Relaxed structures: InAs0.8125Sb0.1875/In0.125Al0.875As0.4375Sb0.5625 on In0.75Al0.25As(001)

Each layer is strained to the substrate's lattice, and an alloy is one quasirandom cell.

A superlattice of the two layers (Al20As31In28Sb17), relaxed in r2SCAN:
96
Lattice="8.4584 0 0 0 8.4584 0 0 0 37.0857" pbc="T T T"
In 4.254 0.034 0.81
In 8.454 0.119 0.838
In 0.027 4.101 0.821
In 4.229 4.191 0.835
As 2.127 0.046 2.365
As 6.35 0.062 2.394
As 2.118 4.177 2.391
As 6.363 4.16 2.372
In 6.428 6.334 3.844
In 2.043 6.348 3.858
In 2.15 2.104 4.007
In 6.321 2.119 4.025
As 0.011 2.113 5.525
As 0.002 6.342 5.49
Sb 4.238 6.341 5.538
As 4.23 2.115 5.615
In 0.004 4.234 7.064
In 0.003 8.451 7.061
In 4.231 0.063 7.237
In 4.229 4.163 7.241
As 2.053 0.007 8.705
As 6.409 0.008 8.7
As 2.053 4.221 8.71
As 6.407 4.221 8.705
In 2.012 2.113 10.272
In 6.445 2.111 10.265
In 2.025 6.345 10.259
In 6.432 6.347 10.254
Sb 4.231 2.104 11.926
As 8.454 2.114 11.926
As 8.455 6.345 11.92
Sb 4.229 6.357 11.926
In 0 0.007 13.485
In 8.442 4.224 13.483
In 4.221 -0.001 13.713
In 4.238 4.232 13.674
As 6.41 0.004 15.149
As 2.058 4.215 15.107
As 2.038 0.014 15.161
As 6.392 4.228 15.15
In 2.077 2.141 16.714
In 6.364 2.112 16.714
In 2.027 6.318 16.659
In 6.421 6.35 16.701
As 4.22 2.102 18.271
As 8.447 2.205 18.297
As 0.015 6.264 18.33
Sb 4.203 6.362 18.377
Al 4.24 4.079 19.737
Al 8.435 4.221 19.702
In 0.063 0.019 19.782
Al 4.136 0.161 19.789
As 2.207 0.154 21.299
Sb 2.104 4.104 21.265
Sb 6.339 4.189 21.35
Sb 6.241 0.036 21.368
In 2.214 6.443 22.767
Al 2.12 2.018 22.899
Al 6.22 6.353 22.88
Al 6.35 2.095 22.985
As 0.022 2.039 24.308
As 4.214 2.071 24.295
As 4.289 6.39 24.382
Sb 8.395 6.382 24.377
Al 4.229 4.212 25.58
Al 0.006 4.081 25.7
Al 4.24 0.026 25.763
Al 8.452 0.115 25.88
As 2.154 0.045 27.177
As 6.304 0.054 27.191
Sb 2.165 4.199 27.192
Sb 6.298 4.19 27.21
Al 2.138 6.461 28.584
Al 6.316 6.476 28.606
Al 2.238 2.011 28.695
Al 6.208 1.995 28.714
Sb 8.454 2.124 30.116
Sb 0.01 6.342 30.134
As 4.219 2.038 30.184
Sb 4.213 6.403 30.219
Al 4.239 4.09 31.573
Al 8.432 4.22 31.695
Al 4.151 0.129 31.761
In 0.077 0.018 31.905
Sb 2.149 4.108 33.176
As 2.264 0.141 33.334
Sb 6.292 4.189 33.26
Sb 6.21 0.025 33.41
In 2.268 6.397 34.754
Al 2.157 2.06 34.866
Al 6.195 6.302 34.867
Al 6.329 2.139 34.957
As 0.035 2.102 36.2
As 4.219 2.127 36.282
Sb 8.405 6.346 36.291
As 4.305 6.328 36.399
